Relaxed structures from a DFT study of CH2CNC adsorbed on Ru(0001) precovered with 3.9 CN per nm²

They can include metastable forms and reference structures, such as a clean host or a free molecule. Learned potentials proposed many of the starting structures, and made any amorphous part.

A slab (C7H2N5Ru64), relaxed in rev-vdW-DF2 with the first 32 atoms held:
78
Lattice="10.8425 0 0 -5.4212 9.3898 0 0 0 22.5" pbc="T T F"
Ru 0 1.565 6
Ru 2.711 1.565 6
Ru 5.421 1.565 6
Ru 8.132 1.565 6
Ru -1.355 3.912 6
Ru 1.355 3.912 6
Ru 4.066 3.912 6
Ru 6.777 3.912 6
Ru -2.711 6.26 6
Ru 0 6.26 6
Ru 2.711 6.26 6
Ru 5.421 6.26 6
Ru -4.066 8.607 6
Ru -1.355 8.607 6
Ru 1.355 8.607 6
Ru 4.066 8.607 6
Ru 1.355 0.783 8.138
Ru 4.066 0.783 8.138
Ru 6.777 0.783 8.138
Ru 9.487 0.783 8.138
Ru 0 3.13 8.138
Ru 2.711 3.13 8.138
Ru 5.421 3.13 8.138
Ru 8.132 3.13 8.138
Ru -1.355 5.477 8.138
Ru 1.355 5.477 8.138
Ru 4.066 5.477 8.138
Ru 6.777 5.477 8.138
Ru -2.711 7.825 8.138
Ru 0 7.825 8.138
Ru 2.711 7.825 8.138
Ru 5.421 7.825 8.138
Ru 2.706 1.556 10.229
Ru -1.329 3.909 10.236
Ru 4.074 8.599 10.245
Ru -0.013 1.569 10.254
Ru 5.419 1.569 10.265
Ru 8.143 1.577 10.28
Ru 1.377 3.913 10.329
Ru 4.054 3.914 10.286
Ru 6.801 3.907 10.292
Ru 5.428 6.245 10.262
Ru -2.732 6.256 10.265
Ru 0.011 6.262 10.26
Ru 2.715 6.257 10.256
Ru -4.071 8.6 10.251
Ru -1.343 8.603 10.252
Ru 1.352 8.596 10.271
Ru 4.071 0.736 12.315
Ru 1.308 0.766 12.31
Ru 6.712 0.789 12.332
Ru 9.483 0.752 12.342
Ru 5.432 3.116 12.344
Ru -1.408 5.536 12.31
Ru 4.046 5.511 12.342
Ru 6.747 5.523 12.322
Ru -2.743 7.829 12.314
Ru 2.71 7.869 12.324
Ru 0.003 3.099 12.375
Ru -0.002 7.824 12.359
Ru 5.455 7.787 12.356
Ru 8.131 3.15 12.533
Ru 1.345 5.512 12.532
Ru 2.714 3.095 12.561
C -1.217 3.975 13.653
C 2.687 1.526 13.764
C 4.333 8.474 13.824
C 6.921 2.448 13.893
C 2.798 4.519 13.87
C -0.058 5.972 14.014
N 2.718 0.372 14.215
N 3.345 9.036 14.294
N 5.981 1.827 14.365
N -1.067 5.09 14.413
N 2.876 5.643 14.361
C 0.024 7.331 14.491
H 0.998 7.672 14.861
H -0.831 7.703 15.073

A slab (C7H2N5Ru64), relaxed in rev-vdW-DF2 with the first 32 atoms held:
78
Lattice="10.8425 0 0 -5.4212 9.3898 0 0 0 22.5" pbc="T T F"
Ru 0 1.565 6
Ru 2.711 1.565 6
Ru 5.421 1.565 6
Ru 8.132 1.565 6
Ru -1.355 3.912 6
Ru 1.355 3.912 6
Ru 4.066 3.912 6
Ru 6.777 3.912 6
Ru -2.711 6.26 6
Ru 0 6.26 6
Ru 2.711 6.26 6
Ru 5.421 6.26 6
Ru -4.066 8.607 6
Ru -1.355 8.607 6
Ru 1.355 8.607 6
Ru 4.066 8.607 6
Ru 1.355 0.783 8.138
Ru 4.066 0.783 8.138
Ru 6.777 0.783 8.138
Ru 9.487 0.783 8.138
Ru 0 3.13 8.138
Ru 2.711 3.13 8.138
Ru 5.421 3.13 8.138
Ru 8.132 3.13 8.138
Ru -1.355 5.477 8.138
Ru 1.355 5.477 8.138
Ru 4.066 5.477 8.138
Ru 6.777 5.477 8.138
Ru -2.711 7.825 8.138
Ru 0 7.825 8.138
Ru 2.711 7.825 8.138
Ru 5.421 7.825 8.138
Ru -0.008 1.563 10.218
Ru -1.333 3.896 10.228
Ru -4.069 8.612 10.249
Ru 2.713 1.568 10.261
Ru 5.418 1.557 10.266
Ru 8.152 1.577 10.29
Ru 1.364 3.916 10.276
Ru 4.067 3.92 10.277
Ru 6.8 3.9 10.288
Ru 2.709 6.247 10.275
Ru -2.733 6.255 10.271
Ru 0.015 6.265 10.27
Ru 5.411 6.262 10.267
Ru -1.345 8.606 10.265
Ru 1.353 8.591 10.277
Ru 4.069 8.609 10.264
Ru 1.316 0.76 12.335
Ru 6.712 0.772 12.329
Ru 0.023 3.09 12.341
Ru 5.408 3.087 12.332
Ru -1.403 5.51 12.294
Ru 6.742 5.481 12.347
Ru -2.724 7.825 12.296
Ru 2.694 7.818 12.348
Ru 4.043 0.743 12.354
Ru 9.506 0.729 12.366
Ru 2.697 3.16 12.384
Ru 1.336 5.45 12.425
Ru 4.032 5.437 12.366
Ru -0.017 7.805 12.366
Ru 5.429 7.826 12.35
Ru 8.133 3.125 12.526
C -1.195 3.94 13.638
C 2.654 1.786 13.803
C 5.439 6.509 13.828
C 6.916 2.44 13.894
C 0.04 5.906 14.022
C 3.465 9.167 13.995
N 2.685 0.617 14.214
N 5.351 5.385 14.314
N 5.981 1.823 14.374
N -1.019 5.049 14.383
C -0.003 7.268 14.495
N 2.932 8.329 14.665
H 0.93 7.714 14.851
H -0.895 7.55 15.072

A slab (C7H2N5Ru64), relaxed in rev-vdW-DF2 with the first 32 atoms held:
78
Lattice="10.8425 0 0 -5.4212 9.3898 0 0 0 22.5" pbc="T T F"
Ru 0 1.565 6
Ru 2.711 1.565 6
Ru 5.421 1.565 6
Ru 8.132 1.565 6
Ru -1.355 3.912 6
Ru 1.355 3.912 6
Ru 4.066 3.912 6
Ru 6.777 3.912 6
Ru -2.711 6.26 6
Ru 0 6.26 6
Ru 2.711 6.26 6
Ru 5.421 6.26 6
Ru -4.066 8.607 6
Ru -1.355 8.607 6
Ru 1.355 8.607 6
Ru 4.066 8.607 6
Ru 1.355 0.783 8.138
Ru 4.066 0.783 8.138
Ru 6.777 0.783 8.138
Ru 9.487 0.783 8.138
Ru 0 3.13 8.138
Ru 2.711 3.13 8.138
Ru 5.421 3.13 8.138
Ru 8.132 3.13 8.138
Ru -1.355 5.477 8.138
Ru 1.355 5.477 8.138
Ru 4.066 5.477 8.138
Ru 6.777 5.477 8.138
Ru -2.711 7.825 8.138
Ru 0 7.825 8.138
Ru 2.711 7.825 8.138
Ru 5.421 7.825 8.138
Ru -0.003 1.567 10.247
Ru 2.707 1.555 10.227
Ru 4.077 8.6 10.245
Ru 5.425 1.566 10.273
Ru 8.142 1.587 10.284
Ru -1.345 3.897 10.256
Ru 1.379 3.912 10.329
Ru 4.053 3.901 10.286
Ru 6.796 3.911 10.271
Ru -2.726 6.271 10.26
Ru 0.018 6.264 10.255
Ru 2.709 6.255 10.252
Ru 5.424 6.261 10.261
Ru -4.069 8.598 10.253
Ru -1.343 8.601 10.258
Ru 1.35 8.601 10.275
Ru 4.092 0.743 12.314
Ru 1.326 0.766 12.313
Ru 6.757 0.783 12.313
Ru 9.477 0.764 12.331
Ru 5.462 3.107 12.337
Ru -1.389 5.536 12.302
Ru 4.023 5.52 12.327
Ru -2.739 7.843 12.323
Ru 2.704 7.867 12.318
Ru 0 3.089 12.369
Ru 6.753 5.548 12.357
Ru -0.001 7.829 12.367
Ru 5.44 7.809 12.364
Ru 8.106 3.125 12.548
Ru 1.346 5.51 12.535
Ru 2.72 3.091 12.569
C -1.205 3.948 13.65
C 2.715 1.52 13.767
C 6.643 4.246 13.837
C 4.289 8.503 13.817
C 2.796 4.522 13.869
C -0.064 5.956 14.013
N 2.735 0.362 14.213
N 6.607 3.094 14.299
N 3.28 9.066 14.25
N -1.067 5.064 14.405
N 2.875 5.652 14.351
C 0.014 7.313 14.498
H 0.987 7.647 14.874
H -0.841 7.675 15.085

A slab (C7H2N5Ru64), relaxed in rev-vdW-DF2 with the first 32 atoms held:
78
Lattice="10.8425 0 0 -5.4212 9.3898 0 0 0 22.5" pbc="T T F"
Ru 0 1.565 6
Ru 2.711 1.565 6
Ru 5.421 1.565 6
Ru 8.132 1.565 6
Ru -1.355 3.912 6
Ru 1.355 3.912 6
Ru 4.066 3.912 6
Ru 6.777 3.912 6
Ru -2.711 6.26 6
Ru 0 6.26 6
Ru 2.711 6.26 6
Ru 5.421 6.26 6
Ru -4.066 8.607 6
Ru -1.355 8.607 6
Ru 1.355 8.607 6
Ru 4.066 8.607 6
Ru 1.355 0.783 8.138
Ru 4.066 0.783 8.138
Ru 6.777 0.783 8.138
Ru 9.487 0.783 8.138
Ru 0 3.13 8.138
Ru 2.711 3.13 8.138
Ru 5.421 3.13 8.138
Ru 8.132 3.13 8.138
Ru -1.355 5.477 8.138
Ru 1.355 5.477 8.138
Ru 4.066 5.477 8.138
Ru 6.777 5.477 8.138
Ru -2.711 7.825 8.138
Ru 0 7.825 8.138
Ru 2.711 7.825 8.138
Ru 5.421 7.825 8.138
Ru -0.015 1.557 10.242
Ru -1.333 3.904 10.229
Ru 2.713 6.236 10.245
Ru 2.71 1.567 10.263
Ru 5.42 1.559 10.264
Ru 8.152 1.577 10.295
Ru 1.365 3.914 10.273
Ru 4.07 3.918 10.277
Ru 6.801 3.902 10.287
Ru -2.73 6.257 10.273
Ru 0.02 6.267 10.27
Ru 5.411 6.262 10.268
Ru -4.071 8.611 10.251
Ru -1.345 8.607 10.264
Ru 1.35 8.595 10.273
Ru 4.064 8.602 10.261
Ru 1.319 0.763 12.341
Ru 6.71 0.777 12.331
Ru 0.034 3.106 12.342
Ru 5.414 3.088 12.331
Ru -1.395 5.524 12.297
Ru 6.746 5.484 12.347
Ru -2.719 7.83 12.296
Ru 2.703 7.832 12.346
Ru 4.048 0.745 12.352
Ru 9.52 0.748 12.354
Ru 2.703 3.16 12.384
Ru 4.032 5.442 12.363
Ru 1.352 5.459 12.417
Ru -0.004 7.81 12.374
Ru 5.423 7.834 12.355
Ru 8.139 3.14 12.524
C -1.185 3.959 13.638
C 2.661 1.785 13.803
C 5.44 6.51 13.83
C 6.928 2.439 13.888
C 0.075 5.912 14.02
C 3.259 8.838 13.984
N 2.7 0.615 14.21
N 5.332 5.386 14.311
N 5.995 1.817 14.367
N -0.995 5.069 14.382
C 0.066 7.271 14.507
N 9.222 0.315 14.617
H 1.014 7.687 14.857
H -0.807 7.574 15.102

A slab (C7H2N5Ru64), relaxed in rev-vdW-DF2 with the first 32 atoms held:
78
Lattice="10.8425 0 0 -5.4212 9.3898 0 0 0 22.5" pbc="T T F"
Ru 0 1.565 6
Ru 2.711 1.565 6
Ru 5.421 1.565 6
Ru 8.132 1.565 6
Ru -1.355 3.912 6
Ru 1.355 3.912 6
Ru 4.066 3.912 6
Ru 6.777 3.912 6
Ru -2.711 6.26 6
Ru 0 6.26 6
Ru 2.711 6.26 6
Ru 5.421 6.26 6
Ru -4.066 8.607 6
Ru -1.355 8.607 6
Ru 1.355 8.607 6
Ru 4.066 8.607 6
Ru 1.355 0.783 8.138
Ru 4.066 0.783 8.138
Ru 6.777 0.783 8.138
Ru 9.487 0.783 8.138
Ru 0 3.13 8.138
Ru 2.711 3.13 8.138
Ru 5.421 3.13 8.138
Ru 8.132 3.13 8.138
Ru -1.355 5.477 8.138
Ru 1.355 5.477 8.138
Ru 4.066 5.477 8.138
Ru 6.777 5.477 8.138
Ru -2.711 7.825 8.138
Ru 0 7.825 8.138
Ru 2.711 7.825 8.138
Ru 5.421 7.825 8.138
Ru -1.331 3.899 10.225
Ru 4.062 8.604 10.226
Ru -0.023 1.536 10.264
Ru 2.716 1.565 10.258
Ru 5.417 1.557 10.27
Ru 8.143 1.578 10.286
Ru 1.371 3.911 10.266
Ru 4.077 3.923 10.27
Ru 6.798 3.894 10.3
Ru -2.722 6.25 10.258
Ru 0.017 6.266 10.258
Ru 2.73 6.253 10.261
Ru 5.42 6.26 10.287
Ru -4.075 8.597 10.274
Ru -1.344 8.613 10.269
Ru 1.349 8.597 10.271
Ru 1.355 0.795 12.349
Ru 6.718 0.781 12.342
Ru 9.481 0.751 12.34
Ru 0.053 3.082 12.333
Ru 5.414 3.11 12.345
Ru 4.009 5.439 12.336
Ru -1.369 5.505 12.294
Ru 6.776 5.479 12.341
Ru -2.689 7.784 12.319
Ru 2.689 7.814 12.318
Ru 4.039 0.758 12.359
Ru 2.722 3.185 12.377
Ru 1.37 5.455 12.396
Ru 0.009 7.803 12.364
Ru 8.154 3.133 12.525
Ru 5.425 7.788 12.514
C -1.161 3.941 13.634
C 2.685 1.853 13.826
C 4.128 8.525 13.787
C 6.925 2.459 13.888
C 6.657 7.148 13.884
C 0.117 5.892 14.008
N 2.703 0.706 14.275
N 5.976 1.869 14.375
N -0.918 5.023 14.387
N 3.184 9.051 14.367
C 0.128 7.25 14.498
N -3.263 6.776 14.565
H 1.089 7.666 14.817
H -0.73 7.562 15.106

A slab (C4N4Ru64), relaxed in rev-vdW-DF2 with the first 32 atoms held:
72
Lattice="10.8425 0 0 -5.4212 9.3898 0 0 0 22.5" pbc="T T F"
Ru 0 1.565 6
Ru 2.711 1.565 6
Ru 5.421 1.565 6
Ru 8.132 1.565 6
Ru -1.355 3.912 6
Ru 1.355 3.912 6
Ru 4.066 3.912 6
Ru 6.777 3.912 6
Ru -2.711 6.26 6
Ru 0 6.26 6
Ru 2.711 6.26 6
Ru 5.421 6.26 6
Ru -4.066 8.607 6
Ru -1.355 8.607 6
Ru 1.355 8.607 6
Ru 4.066 8.607 6
Ru 1.355 0.783 8.138
Ru 4.066 0.783 8.138
Ru 6.777 0.783 8.138
Ru 9.487 0.783 8.138
Ru 0 3.13 8.138
Ru 2.711 3.13 8.138
Ru 5.421 3.13 8.138
Ru 8.132 3.13 8.138
Ru -1.355 5.477 8.138
Ru 1.355 5.477 8.138
Ru 4.066 5.477 8.138
Ru 6.777 5.477 8.138
Ru -2.711 7.825 8.138
Ru 0 7.825 8.138
Ru 2.711 7.825 8.138
Ru 5.421 7.825 8.138
Ru -1.327 3.919 10.242
Ru 4.064 8.608 10.235
Ru -0.002 1.554 10.282
Ru 2.718 1.566 10.256
Ru 5.418 1.557 10.272
Ru 8.149 1.563 10.275
Ru 1.364 3.909 10.263
Ru 4.069 3.92 10.27
Ru 6.788 3.902 10.267
Ru -2.704 6.247 10.255
Ru 0.001 6.258 10.274
Ru 2.727 6.256 10.28
Ru 5.422 6.261 10.286
Ru -4.076 8.601 10.278
Ru -1.337 8.611 10.266
Ru 1.358 8.592 10.275
Ru -0.014 3.131 12.314
Ru 5.42 3.116 12.337
Ru 4.022 5.438 12.342
Ru -1.334 5.459 12.322
Ru 1.36 5.47 12.319
Ru 6.825 5.461 12.338
Ru -2.66 7.758 12.326
Ru 0.006 7.801 12.316
Ru 4.048 0.742 12.355
Ru 1.367 0.798 12.356
Ru 6.723 0.783 12.351
Ru 9.491 0.795 12.351
Ru 8.17 3.132 12.351
Ru 2.707 3.194 12.377
Ru 2.664 7.8 12.351
Ru 5.432 7.793 12.547
C 2.708 1.853 13.818
C 6.703 7.072 13.847
C 4.11 8.553 13.779
C 7.035 2.542 13.852
N 2.713 0.707 14.274
N 6.032 2.013 14.309
N -3.16 6.503 14.316
N 3.172 9.115 14.342
